Relaxed structures from a DFT study of the reaction SiHCl* → SiH* + Cl* (decomposition of an adsorbed fragment; the group's Cl moves to a surface Si atom that is two bonds from its site) bridging the two atoms of one dimer (Si and Si) on otherwise clean Si(001)-2×1

They can include metastable forms and reference structures, such as a clean host or a free molecule. Learned potentials proposed many of the starting structures, and made any amorphous part.

A slab (ClH33Si113), relaxed in r2SCAN+rVV10 with the first 64 atoms held:
147
Lattice="15.3748 0 0 0 15.3748 0 0 0 25" pbc="T T F"
H 1.922 0.789 6
H 5.766 0.789 6
H 9.609 0.789 6
H 13.453 0.789 6
H 1.922 3.055 6
H 5.766 3.055 6
H 9.609 3.055 6
H 13.453 3.055 6
H 1.922 4.633 6
H 5.766 4.633 6
H 9.609 4.633 6
H 13.453 4.633 6
H 1.922 6.899 6
H 5.766 6.899 6
H 9.609 6.899 6
H 13.453 6.899 6
H 1.922 8.476 6
H 5.766 8.476 6
H 9.609 8.476 6
H 13.453 8.476 6
H 1.922 10.742 6
H 5.766 10.742 6
H 9.609 10.742 6
H 13.453 10.742 6
H 1.922 12.32 6
H 5.766 12.32 6
H 9.609 12.32 6
H 13.453 12.32 6
H 1.922 14.586 6
H 5.766 14.586 6
H 9.609 14.586 6
H 13.453 14.586 6
Si 1.922 1.922 6.968
Si 5.766 1.922 6.968
Si 9.609 1.922 6.968
Si 13.453 1.922 6.968
Si 1.922 5.766 6.968
Si 5.766 5.766 6.968
Si 9.609 5.766 6.968
Si 13.453 5.766 6.968
Si 1.922 9.609 6.968
Si 5.766 9.609 6.968
Si 9.609 9.609 6.968
Si 13.453 9.609 6.968
Si 1.922 13.453 6.968
Si 5.766 13.453 6.968
Si 9.609 13.453 6.968
Si 13.453 13.453 6.968
Si 0 1.922 8.327
Si 3.844 1.922 8.327
Si 7.687 1.922 8.327
Si 11.531 1.922 8.327
Si 0 5.766 8.327
Si 3.844 5.766 8.327
Si 7.687 5.766 8.327
Si 11.531 5.766 8.327
Si 0 9.609 8.327
Si 3.844 9.609 8.327
Si 7.687 9.609 8.327
Si 11.531 9.609 8.327
Si 0 13.453 8.327
Si 3.844 13.453 8.327
Si 7.687 13.453 8.327
Si 11.531 13.453 8.327
Si 3.864 -0.001 9.684
Si 7.631 0.001 9.686
Si 11.554 0 9.683
Si 3.898 3.842 9.676
Si 7.662 3.846 9.681
Si 11.576 3.849 9.69
Si 15.354 3.843 9.682
Si 3.861 7.688 9.684
Si 7.645 7.682 9.696
Si 11.546 7.684 9.693
Si 15.314 7.69 9.678
Si 3.901 11.533 9.676
Si 7.672 11.534 9.683
Si 11.594 11.531 9.683
Si 15.354 11.531 9.687
Si 15.321 15.371 9.675
Si 1.896 -0.001 10.94
Si 9.589 0.003 10.947
Si 1.947 3.842 10.938
Si 1.891 7.69 10.939
Si 1.951 11.531 10.939
Si 9.64 11.532 10.941
Si 9.615 3.877 10.954
Si 9.592 7.675 10.985
Si 5.781 3.838 11.129
Si 13.476 3.843 11.133
Si 5.742 7.689 11.134
Si 13.434 7.696 11.135
Si 5.787 11.54 11.125
Si 13.478 11.526 11.147
Si 5.741 15.371 11.142
Si 13.438 15.36 11.126
Si 9.589 1.946 12.248
Si 1.925 1.921 12.266
Si 1.917 5.765 12.262
Si 1.918 9.611 12.268
Si 9.64 9.617 12.271
Si 1.928 13.452 12.267
Si 9.62 13.455 12.281
Si 9.619 5.759 12.354
Si 5.758 1.92 12.542
Si 13.485 1.906 12.519
Si 5.732 5.76 12.528
Si 13.473 5.768 12.531
Si 5.746 9.621 12.524
Si 13.438 9.61 12.56
Si 5.769 13.447 12.55
Si 13.457 13.451 12.553
Si 11.447 1.931 13.729
Si 0.115 1.805 13.805
Si 7.792 1.837 13.777
Si 3.737 2.03 13.8
Si 3.723 5.656 13.798
Si 7.721 5.804 13.823
Si 11.48 5.772 13.817
Si 0.11 5.874 13.799
Si 0.099 9.501 13.802
Si 7.776 9.587 13.755
Si 3.734 9.721 13.802
Si 11.406 9.657 13.814
Si 3.742 13.343 13.805
Si 11.44 13.32 13.826
Si 7.798 13.548 13.808
Si 0.114 13.556 13.801
Si 0.989 3.841 14.534
Si 2.851 7.691 14.533
Si 0.994 11.525 14.537
Si 10.504 15.326 14.533
Si 2.863 15.373 14.539
Si 8.73 11.547 14.56
Si 8.458 3.834 14.765
Si 10.828 3.835 14.961
Si 8.343 7.718 15.014
Si 10.901 7.708 15.015
Si 8.286 0.011 15.236
Si 3.213 3.842 15.262
Si 0.629 7.688 15.26
Si 3.218 11.531 15.267
Si 10.948 11.495 15.273
Si 0.638 15.367 15.265
Cl 11.53 3.719 16.91
Si 9.632 7.819 16.959
H 9.607 6.31 17.121

A slab (ClH33Si113), relaxed in r2SCAN+rVV10 with the first 64 atoms held:
147
Lattice="15.3748 0 0 0 15.3748 0 0 0 25" pbc="T T F"
H 1.922 0.789 6
H 5.766 0.789 6
H 9.609 0.789 6
H 13.453 0.789 6
H 1.922 3.055 6
H 5.766 3.055 6
H 9.609 3.055 6
H 13.453 3.055 6
H 1.922 4.633 6
H 5.766 4.633 6
H 9.609 4.633 6
H 13.453 4.633 6
H 1.922 6.899 6
H 5.766 6.899 6
H 9.609 6.899 6
H 13.453 6.899 6
H 1.922 8.476 6
H 5.766 8.476 6
H 9.609 8.476 6
H 13.453 8.476 6
H 1.922 10.742 6
H 5.766 10.742 6
H 9.609 10.742 6
H 13.453 10.742 6
H 1.922 12.32 6
H 5.766 12.32 6
H 9.609 12.32 6
H 13.453 12.32 6
H 1.922 14.586 6
H 5.766 14.586 6
H 9.609 14.586 6
H 13.453 14.586 6
Si 1.922 1.922 6.968
Si 5.766 1.922 6.968
Si 9.609 1.922 6.968
Si 13.453 1.922 6.968
Si 1.922 5.766 6.968
Si 5.766 5.766 6.968
Si 9.609 5.766 6.968
Si 13.453 5.766 6.968
Si 1.922 9.609 6.968
Si 5.766 9.609 6.968
Si 9.609 9.609 6.968
Si 13.453 9.609 6.968
Si 1.922 13.453 6.968
Si 5.766 13.453 6.968
Si 9.609 13.453 6.968
Si 13.453 13.453 6.968
Si 0 1.922 8.327
Si 3.844 1.922 8.327
Si 7.687 1.922 8.327
Si 11.531 1.922 8.327
Si 0 5.766 8.327
Si 3.844 5.766 8.327
Si 7.687 5.766 8.327
Si 11.531 5.766 8.327
Si 0 9.609 8.327
Si 3.844 9.609 8.327
Si 7.687 9.609 8.327
Si 11.531 9.609 8.327
Si 0 13.453 8.327
Si 3.844 13.453 8.327
Si 7.687 13.453 8.327
Si 11.531 13.453 8.327
Si 3.865 0 9.687
Si 7.631 0.001 9.688
Si 11.548 -0.001 9.685
Si 3.899 3.841 9.676
Si 7.662 3.846 9.683
Si 11.576 3.847 9.69
Si 15.357 3.842 9.681
Si 3.864 7.687 9.685
Si 7.642 7.684 9.691
Si 11.552 7.686 9.686
Si 15.317 7.689 9.677
Si 3.902 11.533 9.677
Si 7.672 11.533 9.685
Si 11.591 11.531 9.685
Si 15.354 11.532 9.686
Si 15.318 15.371 9.677
Si 1.894 -0.002 10.94
Si 1.948 3.841 10.939
Si 1.894 7.688 10.939
Si 1.951 11.531 10.939
Si 9.637 11.535 10.949
Si 9.586 0.008 10.956
Si 9.616 3.866 10.958
Si 9.597 7.682 10.965
Si 5.743 0.001 11.147
Si 5.779 3.831 11.13
Si 13.477 3.838 11.128
Si 5.745 7.684 11.136
Si 13.436 7.693 11.132
Si 5.787 11.54 11.128
Si 13.477 11.528 11.145
Si 13.433 15.361 11.128
Si 1.921 1.92 12.268
Si 9.573 1.943 12.266
Si 1.919 5.764 12.263
Si 9.609 5.777 12.317
Si 1.92 9.61 12.266
Si 9.641 9.611 12.269
Si 1.922 13.452 12.266
Si 9.613 13.456 12.284
Si 13.475 1.907 12.522
Si 5.742 5.752 12.528
Si 13.476 5.762 12.521
Si 5.745 9.62 12.525
Si 5.767 1.921 12.557
Si 13.447 9.608 12.554
Si 13.453 13.45 12.554
Si 5.765 13.45 12.553
Si 11.436 1.937 13.736
Si 0.108 1.804 13.805
Si 7.799 1.86 13.807
Si 3.735 2.028 13.802
Si 3.729 5.652 13.798
Si 7.752 5.753 13.788
Si 11.466 5.752 13.775
Si 0.108 5.87 13.798
Si 0.104 9.498 13.8
Si 7.779 9.596 13.752
Si 3.733 9.721 13.803
Si 11.415 9.672 13.806
Si 3.736 13.345 13.804
Si 11.433 13.333 13.827
Si 0.109 13.555 13.803
Si 7.791 13.561 13.816
Si 2.85 0 14.537
Si 0.984 3.838 14.535
Si 2.855 7.687 14.531
Si 0.992 11.525 14.537
Si 10.496 15.336 14.541
Si 8.723 11.564 14.553
Si 8.408 3.824 14.936
Si 10.801 3.835 14.972
Si 8.36 7.689 14.96
Si 10.899 7.696 14.95
Si 8.284 0.017 15.243
Si 3.207 3.841 15.26
Si 0.631 7.684 15.257
Si 3.216 11.532 15.266
Si 10.936 11.502 15.257
Si 0.626 15.367 15.267
Cl 11.629 3.758 16.877
Si 9.633 7.656 16.899
H 9.593 6.147 17.021

A slab (ClH33Si113), relaxed in r2SCAN+rVV10 with the first 64 atoms held:
147
Lattice="15.3748 0 0 0 15.3748 0 0 0 25" pbc="T T F"
H 1.922 0.789 6
H 5.766 0.789 6
H 9.609 0.789 6
H 13.453 0.789 6
H 1.922 3.055 6
H 5.766 3.055 6
H 9.609 3.055 6
H 13.453 3.055 6
H 1.922 4.633 6
H 5.766 4.633 6
H 9.609 4.633 6
H 13.453 4.633 6
H 1.922 6.899 6
H 5.766 6.899 6
H 9.609 6.899 6
H 13.453 6.899 6
H 1.922 8.476 6
H 5.766 8.476 6
H 9.609 8.476 6
H 13.453 8.476 6
H 1.922 10.742 6
H 5.766 10.742 6
H 9.609 10.742 6
H 13.453 10.742 6
H 1.922 12.32 6
H 5.766 12.32 6
H 9.609 12.32 6
H 13.453 12.32 6
H 1.922 14.586 6
H 5.766 14.586 6
H 9.609 14.586 6
H 13.453 14.586 6
Si 1.922 1.922 6.968
Si 5.766 1.922 6.968
Si 9.609 1.922 6.968
Si 13.453 1.922 6.968
Si 1.922 5.766 6.968
Si 5.766 5.766 6.968
Si 9.609 5.766 6.968
Si 13.453 5.766 6.968
Si 1.922 9.609 6.968
Si 5.766 9.609 6.968
Si 9.609 9.609 6.968
Si 13.453 9.609 6.968
Si 1.922 13.453 6.968
Si 5.766 13.453 6.968
Si 9.609 13.453 6.968
Si 13.453 13.453 6.968
Si 0 1.922 8.327
Si 3.844 1.922 8.327
Si 7.687 1.922 8.327
Si 11.531 1.922 8.327
Si 0 5.766 8.327
Si 3.844 5.766 8.327
Si 7.687 5.766 8.327
Si 11.531 5.766 8.327
Si 0 9.609 8.327
Si 3.844 9.609 8.327
Si 7.687 9.609 8.327
Si 11.531 9.609 8.327
Si 0 13.453 8.327
Si 3.844 13.453 8.327
Si 7.687 13.453 8.327
Si 11.531 13.453 8.327
Si 3.867 -0.001 9.687
Si 7.631 -0.001 9.686
Si 11.552 -0.001 9.684
Si 15.322 0.004 9.675
Si 3.902 3.841 9.676
Si 7.675 3.844 9.686
Si 11.592 3.846 9.687
Si 15.353 3.843 9.688
Si 3.859 7.686 9.683
Si 7.644 7.691 9.695
Si 11.545 7.69 9.694
Si 15.314 7.684 9.678
Si 3.897 11.533 9.676
Si 7.659 11.531 9.676
Si 11.581 11.529 9.686
Si 15.356 11.531 9.681
Si 1.897 0.001 10.941
Si 9.587 0.003 10.95
Si 1.951 3.844 10.938
Si 1.89 7.686 10.939
Si 1.947 11.532 10.94
Si 9.615 11.519 10.938
Si 9.64 3.861 10.953
Si 9.59 7.699 10.985
Si 13.439 0.015 11.125
Si 5.788 3.831 11.125
Si 13.477 3.848 11.149
Si 5.74 7.677 11.13
Si 13.434 7.674 11.136
Si 5.78 11.537 11.126
Si 13.477 11.529 11.132
Si 5.744 15.371 11.146
Si 1.928 1.923 12.266
Si 9.62 1.927 12.278
Si 1.919 5.764 12.267
Si 9.64 5.777 12.306
Si 1.915 9.609 12.264
Si 9.615 9.64 12.317
Si 9.588 13.434 12.255
Si 1.927 13.454 12.267
Si 5.769 1.921 12.549
Si 5.745 5.747 12.526
Si 5.73 9.609 12.515
Si 13.473 9.602 12.529
Si 13.489 13.468 12.515
Si 13.457 1.922 12.555
Si 13.437 5.762 12.567
Si 5.765 13.445 12.552
Si 11.455 13.433 13.724
Si 0.115 1.817 13.803
Si 7.798 1.814 13.804
Si 3.743 2.029 13.803
Si 11.435 2.044 13.825
Si 3.734 5.65 13.801
Si 11.416 5.707 13.845
Si 7.762 5.774 13.781
Si 0.103 5.873 13.8
Si 0.107 9.499 13.804
Si 7.728 9.55 13.783
Si 11.463 9.583 13.784
Si 3.726 9.716 13.796
Si 3.74 13.34 13.803
Si 7.798 13.511 13.802
Si 0.116 13.566 13.805
Si 10.508 0.032 14.535
Si 0.996 3.847 14.538
Si 2.854 7.682 14.533
Si 0.99 11.53 14.535
Si 2.866 15.373 14.539
Si 8.721 3.813 14.564
Si 8.485 11.499 14.774
Si 10.856 11.521 14.946
Si 8.331 7.682 15.006
Si 10.89 7.681 15.017
Si 8.29 15.355 15.237
Si 0.642 0.005 15.262
Si 3.22 3.841 15.266
Si 10.937 3.859 15.283
Si 0.632 7.683 15.261
Si 3.214 11.527 15.262
Si 9.608 7.942 16.947
Cl 11.599 11.639 16.878
H 9.618 6.455 17.265

A slab (ClH33Si113), relaxed in r2SCAN+rVV10 with the first 64 atoms held:
147
Lattice="15.3748 0 0 0 15.3748 0 0 0 25" pbc="T T F"
H 1.922 0.789 6
H 5.766 0.789 6
H 9.609 0.789 6
H 13.453 0.789 6
H 1.922 3.055 6
H 5.766 3.055 6
H 9.609 3.055 6
H 13.453 3.055 6
H 1.922 4.633 6
H 5.766 4.633 6
H 9.609 4.633 6
H 13.453 4.633 6
H 1.922 6.899 6
H 5.766 6.899 6
H 9.609 6.899 6
H 13.453 6.899 6
H 1.922 8.476 6
H 5.766 8.476 6
H 9.609 8.476 6
H 13.453 8.476 6
H 1.922 10.742 6
H 5.766 10.742 6
H 9.609 10.742 6
H 13.453 10.742 6
H 1.922 12.32 6
H 5.766 12.32 6
H 9.609 12.32 6
H 13.453 12.32 6
H 1.922 14.586 6
H 5.766 14.586 6
H 9.609 14.586 6
H 13.453 14.586 6
Si 1.922 1.922 6.968
Si 5.766 1.922 6.968
Si 9.609 1.922 6.968
Si 13.453 1.922 6.968
Si 1.922 5.766 6.968
Si 5.766 5.766 6.968
Si 9.609 5.766 6.968
Si 13.453 5.766 6.968
Si 1.922 9.609 6.968
Si 5.766 9.609 6.968
Si 9.609 9.609 6.968
Si 13.453 9.609 6.968
Si 1.922 13.453 6.968
Si 5.766 13.453 6.968
Si 9.609 13.453 6.968
Si 13.453 13.453 6.968
Si 0 1.922 8.327
Si 3.844 1.922 8.327
Si 7.687 1.922 8.327
Si 11.531 1.922 8.327
Si 0 5.766 8.327
Si 3.844 5.766 8.327
Si 7.687 5.766 8.327
Si 11.531 5.766 8.327
Si 0 9.609 8.327
Si 3.844 9.609 8.327
Si 7.687 9.609 8.327
Si 11.531 9.609 8.327
Si 0 13.453 8.327
Si 3.844 13.453 8.327
Si 7.687 13.453 8.327
Si 11.531 13.453 8.327
Si 3.866 0 9.687
Si 7.632 -0.001 9.688
Si 11.549 0 9.684
Si 15.318 0.003 9.676
Si 3.902 3.84 9.675
Si 7.677 3.845 9.689
Si 11.587 3.847 9.69
Si 15.355 3.842 9.684
Si 3.863 7.687 9.684
Si 7.643 7.689 9.691
Si 11.551 7.686 9.686
Si 15.316 7.685 9.678
Si 3.9 11.533 9.678
Si 7.658 11.532 9.679
Si 11.579 11.529 9.686
Si 15.355 11.531 9.683
Si 1.894 0 10.939
Si 1.951 3.842 10.938
Si 1.893 7.687 10.938
Si 1.948 11.532 10.94
Si 9.616 11.526 10.941
Si 9.637 3.859 10.968
Si 9.596 7.696 10.966
Si 9.588 15.371 10.955
Si 13.434 0.009 11.127
Si 5.786 3.83 11.126
Si 13.479 3.841 11.142
Si 5.744 7.688 11.134
Si 13.434 7.678 11.133
Si 5.781 11.539 11.134
Si 13.474 11.53 11.133
Si 5.743 15.37 11.147
Si 1.924 1.922 12.266
Si 9.612 1.922 12.281
Si 1.919 5.764 12.263
Si 9.637 5.789 12.309
Si 1.918 9.609 12.265
Si 9.605 9.622 12.284
Si 9.573 13.437 12.268
Si 1.921 13.454 12.267
Si 5.738 5.75 12.519
Si 5.747 9.614 12.531
Si 13.464 9.604 12.53
Si 13.473 13.464 12.523
Si 5.767 1.921 12.553
Si 13.456 1.919 12.551
Si 13.453 5.758 12.55
Si 5.769 13.451 12.559
Si 11.437 13.429 13.741
Si 0.109 1.813 13.803
Si 7.794 1.811 13.815
Si 3.737 2.028 13.803
Si 11.434 2.034 13.818
Si 3.731 5.653 13.799
Si 11.439 5.694 13.824
Si 7.751 5.779 13.776
Si 0.106 5.87 13.797
Si 0.104 9.497 13.799
Si 7.772 9.619 13.77
Si 11.436 9.616 13.764
Si 3.731 9.721 13.799
Si 3.736 13.343 13.801
Si 7.798 13.513 13.813
Si 0.107 13.563 13.802
Si 10.495 0.032 14.538
Si 0.994 3.842 14.534
Si 2.853 7.687 14.53
Si 0.981 11.529 14.535
Si 2.852 15.373 14.535
Si 8.717 3.812 14.555
Si 8.404 11.544 14.938
Si 8.354 7.7 14.967
Si 10.895 7.679 14.957
Si 10.792 11.531 14.971
Si 8.284 15.357 15.248
Si 0.628 0 15.264
Si 3.217 3.841 15.263
Si 10.933 3.857 15.252
Si 0.63 7.683 15.257
Si 3.205 11.532 15.261
Si 9.629 7.699 16.906
Cl 11.602 11.578 16.882
H 9.626 6.19 17.058
